Relaxed structures: Ni2Zn11 with Fe on 2 of 4 Ni sites

The cell and atoms relaxed within their starting symmetry. The learned potential PET-MAD chose the sites of any additives.

The crystal (Fe2Ni2Zn22), relaxed in r2SCAN:
{"group": "Fmm2", "cell": {"a": 12.364, "b": 12.691, "c": 8.889}, "sites": [["Fe", "8d", 0.1728, 0, 0.825], ["Ni", "8c", 0, 0.1708, 0.1707], ["Zn", "4a", 0, 0, 0.3539], ["Zn", "4a", 0, 0, 0.6444], ["Zn", "8c", 0, 0.1033, 0.8987], ["Zn", "8c", 0, 0.1961, 0.4511], ["Zn", "8d", 0.1081, 0, 0.1064], ["Zn", "8d", 0.1893, 0, 0.5418], ["Zn", "16e", 0.1286, 0.1771, 0.6934], ["Zn", "16e", 0.1756, 0.1321, 0.3072], ["Zn", "16e", 0.1783, 0.1772, 0.003]]}
